Relaxed surfaces of Zr4CN (I41md)

Miller indices refer to the conventional cell with roughly a = 7.8 Å, c = 6.7 Å. A slab's termination, or an adsorbate's site, needn't be the most stable one. Unless it was free, the lattice is the bulk crystal's, which may come from another functional.

A (310) slab (10 C, 10 N and 40 Zr atoms), relaxed in r2SCAN with the first 20 atoms held:
60
Lattice="6.7124 0 0 -3.3562 12.2007 0 0 0 26.4774" pbc="T T F"
N 0.011 10.981 11.657
C 3.308 10.981 11.657
Zr -0.045 8.811 12.38
Zr 3.361 8.797 12.385
Zr 1.633 3.164 12.607
Zr 5.039 3.168 12.621
N -1.668 7.32 12.877
C 1.63 7.32 12.877
Zr -1.673 11.473 13.133
Zr 1.633 11.477 13.147
Zr -0.045 5.83 13.374
Zr 3.361 5.844 13.369
N 0.011 3.66 14.097
C 3.308 3.66 14.097
Zr -0.045 1.49 14.82
Zr 3.361 1.476 14.825
Zr -1.723 8.044 15.047
Zr 1.683 8.048 15.061
C 1.63 0 15.317
N 5.045 0 15.317
Zr -0.007 11.385 7.73
Zr 3.317 11.382 7.718
Zr 4.998 5.6 7.843
Zr 1.673 5.594 7.855
C -1.716 9.969 7.89
N 1.676 9.97 7.921
Zr 1.674 2.084 8.28
Zr 4.996 2.064 8.274
Zr 0.005 8.381 8.365
Zr 3.312 8.37 8.373
C -0.038 6.168 9.136
N 3.355 6.155 9.152
Zr -0.001 3.985 9.992
Zr 3.318 3.987 9.99
Zr -1.676 10.411 10.206
Zr 1.636 10.411 10.204
N 1.677 2.447 10.447
C 4.997 2.439 10.457
Zr -1.724 6.698 10.664
Zr 1.684 6.699 10.654
Zr 0 0.944 10.797
Zr 3.315 0.928 10.804
Zr 5.03 3.984 15.749
Zr 1.639 3.956 15.76
Zr 0.005 10.748 15.791
Zr 3.31 10.745 15.793
C -0.045 8.583 16.591
N 3.36 8.6 16.581
C -0.02 2.421 16.826
N 3.329 2.405 16.807
Zr 5.014 0.952 17.339
Zr 0.011 6.381 17.28
Zr 3.298 6.396 17.285
Zr 1.657 0.923 17.353
N 1.678 4.954 17.924
Zr -1.717 9.178 17.866
Zr 1.668 9.186 17.854
C 4.99 4.973 17.957
Zr 3.329 3.594 18.498
Zr -0.022 3.627 18.563

A (101) slab (6 C, 6 N and 24 Zr atoms), relaxed in r2SCAN with the first 12 atoms held:
36
Lattice="6.4059 0 0 -1.7584 6.1599 0 0 0 29.1675" pbc="T T F"
N 2.643 2.839 12.564
Zr 5.785 0.468 13.581
Zr 2.547 0.944 13.789
Zr 4.439 3.452 13.789
N -0.56 5.256 13.831
Zr 1.236 3.9 14.024
C 4.371 1.535 15.053
Zr -0.656 5.328 16.086
C 1.168 3.952 16.319
Zr -0.191 2.093 16.358
Zr 2.582 5.769 16.358
Zr 3.012 2.561 16.603
N -0.842 5.468 7.97
Zr 2.287 3.108 8.642
N 4.024 1.797 8.687
Zr -0.987 3.601 8.812
Zr 0.914 6.121 8.812
Zr 5.838 0.429 8.903
C 0.841 4.199 9.994
Zr 3.979 1.831 11.042
C 5.837 0.429 11.188
Zr 0.829 2.246 11.26
Zr 2.715 4.747 11.26
Zr -0.497 5.208 11.591
N 6.164 0.183 17.613
Zr 1.138 3.975 18.659
Zr 1.553 0.798 18.884
N 2.943 2.612 18.884
Zr 4.306 4.447 18.884
Zr 4.759 1.242 19.056
C -0.279 5.044 20.124
Zr 2.909 2.639 21.12
Zr -0.354 3.087 21.294
Zr 1.582 5.652 21.294
C 4.719 1.273 21.412
Zr -1.664 6.089 21.569

A (100) slab (6 C, 6 N and 24 Zr atoms), relaxed in r2SCAN:
36
Lattice="6.7124 0 0 0 7.7164 0 0 0 25.8579" pbc="T T F"
Zr 1.679 3.858 7.675
Zr 4.988 3.858 7.663
Zr 0.01 1.536 9.041
Zr 3.304 1.542 9.039
Zr 0.01 6.181 9.041
Zr 3.304 6.174 9.039
N 1.685 0 9.068
C 4.99 0 9.053
N 3.369 3.858 9.092
C 6.662 3.858 9.081
Zr 1.69 3.858 10.646
Zr 4.983 3.858 10.664
Zr 1.635 0 11.374
Zr 5.041 0 11.37
N 0.007 0 12.929
C 3.317 0 12.929
Zr 3.367 2.293 12.929
Zr 6.663 2.285 12.929
C 1.63 3.858 12.929
N 5.046 3.858 12.929
Zr 3.367 5.423 12.929
Zr 6.663 5.431 12.929
Zr 1.635 0 14.484
Zr 5.041 0 14.488
Zr 1.69 3.858 15.212
Zr 4.983 3.858 15.194
N 1.685 0 16.79
C 4.99 0 16.805
Zr 0.01 1.536 16.817
Zr 3.304 1.542 16.819
N 3.369 3.858 16.766
C 6.662 3.858 16.777
Zr 0.01 6.181 16.817
Zr 3.304 6.174 16.819
Zr 1.679 3.858 18.183
Zr 4.988 3.858 18.195

A (110) slab (4 C, 4 N and 16 Zr atoms), relaxed in r2SCAN:
24
Lattice="6.4059 0 0 -2.8891 5.7174 0 0 0 25.4059" pbc="T T F"
Zr 2.778 2.241 7.77
Zr -1.828 5.105 7.773
C 2.681 4.31 8.417
N 0.936 1.387 8.458
Zr 5.332 0.712 9.465
Zr 0.68 3.514 9.5
Zr 2.155 0.692 10.379
Zr 3.888 3.518 10.373
N 4.095 1.416 11.309
C -0.523 4.31 11.341
Zr -0.394 2.191 12.258
Zr 1.418 5.101 12.265
Zr 2.863 2.242 13.141
Zr -1.838 5.05 13.148
C 0.922 1.451 14.064
N 2.65 4.274 14.096
Zr 5.333 0.66 15.033
Zr 0.71 3.55 15.027
Zr 2.124 0.655 15.906
Zr 3.888 3.571 15.941
N -0.508 4.246 16.948
C 4.126 1.451 16.989
Zr -0.383 2.246 17.632
Zr 1.333 5.099 17.636

A (310) slab (20 C, 20 N and 80 Zr atoms), relaxed in r2SCAN with the first 44 atoms held:
120
Lattice="6.7124 0 0 0 24.4015 0 0 0 27.2007" pbc="T T F"
Zr 1.633 1.717 11.43
Zr 5.039 1.712 11.416
Zr 1.683 13.913 11.416
Zr 4.989 13.918 11.43
Zr 0.005 8.284 11.652
Zr 3.311 8.27 11.657
Zr 3.361 20.485 11.652
Zr 6.667 20.471 11.657
N 3.367 6.1 12.38
C 6.665 6.1 12.38
N 0.011 18.301 12.38
C 3.308 18.301 12.38
Zr 0.005 3.916 13.108
Zr 3.311 3.93 13.104
Zr 3.361 16.117 13.108
Zr 6.667 16.131 13.104
Zr 1.633 10.484 13.33
Zr 5.039 10.489 13.344
Zr 1.683 22.689 13.344
Zr 4.989 22.685 13.33
N 1.689 2.44 13.6
C 4.987 2.44 13.6
C 1.63 14.641 13.6
N 5.045 14.641 13.6
Zr 1.683 6.592 13.857
Zr 4.989 6.597 13.87
Zr 1.633 18.798 13.87
Zr 5.039 18.793 13.857
Zr 0.005 0.964 14.092
Zr 3.311 0.95 14.097
Zr 3.361 13.165 14.092
Zr 6.667 13.151 14.097
N 0.011 10.981 14.82
C 3.308 10.981 14.82
N 3.367 23.181 14.82
C 6.665 23.181 14.82
Zr 3.361 8.797 15.548
Zr 6.667 8.811 15.544
Zr 0.005 20.997 15.548
Zr 3.311 21.011 15.544
Zr 1.633 3.164 15.77
Zr 5.039 3.168 15.784
Zr 1.683 15.369 15.784
Zr 4.989 15.364 15.77
Zr 6.692 18.335 7.911
Zr 3.329 18.366 7.975
Zr 6.67 6.423 8.435
Zr 3.351 6.43 8.451
C 4.992 16.993 8.517
Zr 1.637 0.631 8.598
Zr 5.03 0.62 8.611
C 1.637 5.001 8.642
Zr 1.672 12.817 8.612
Zr 4.996 12.822 8.601
N 1.679 17.013 8.551
N 5.034 4.997 8.665
Zr 3.362 3.448 9.132
Zr 6.665 3.435 9.141
Zr 1.679 9.303 9.059
Zr 4.991 9.272 9.053
Zr 1.658 21.031 9.115
Zr 5.015 21.004 9.128
Zr 0.014 15.587 9.196
Zr 3.299 15.571 9.195
C 6.692 19.541 9.65
N 3.331 19.556 9.667
N 0.002 1.204 9.884
C 3.315 1.22 9.865
N 3.36 13.372 9.913
C 6.669 13.392 9.894
Zr 3.317 11.249 10.734
Zr 6.712 11.243 10.733
Zr 1.64 18.003 10.718
Zr 5.03 17.974 10.726
Zr 3.36 23.422 10.662
Zr 6.669 23.417 10.664
Zr 1.682 5.545 10.934
Zr 4.991 5.545 10.931
N 1.677 9.736 11.204
C 4.998 9.723 11.208
C 1.643 21.935 11.154
N 5.033 21.93 11.154
C 1.643 7.346 16.047
N 5.033 7.352 16.047
N 1.677 19.546 15.997
C 4.998 19.559 15.993
Zr 1.682 23.737 16.267
Zr 4.991 23.737 16.27
Zr 3.36 5.86 16.539
Zr 6.669 5.864 16.537
Zr 1.64 11.279 16.483
Zr 5.03 11.308 16.474
Zr 3.317 18.033 16.467
Zr 6.712 18.039 16.467
N 0.002 3.677 17.317
C 3.315 3.661 17.336
N 3.36 15.909 17.288
C 6.669 15.89 17.306
N 3.331 9.726 17.534
C 6.692 9.741 17.551
Zr 0.014 13.695 18.004
Zr 3.299 13.711 18.006
Zr 3.362 1.432 18.068
Zr 6.665 1.446 18.06
Zr 1.658 8.251 18.086
Zr 5.015 8.278 18.073
Zr 1.679 19.979 18.141
Zr 4.991 20.01 18.147
N 5.034 24.284 18.536
Zr 1.637 4.249 18.603
Zr 5.03 4.26 18.59
Zr 1.672 16.465 18.589
Zr 4.996 16.459 18.6
C 1.637 24.281 18.559
N 1.679 12.269 18.65
C 4.992 12.289 18.684
Zr 3.351 22.852 18.75
Zr 6.67 22.859 18.766
Zr 3.329 10.916 19.226
Zr 6.692 10.947 19.289
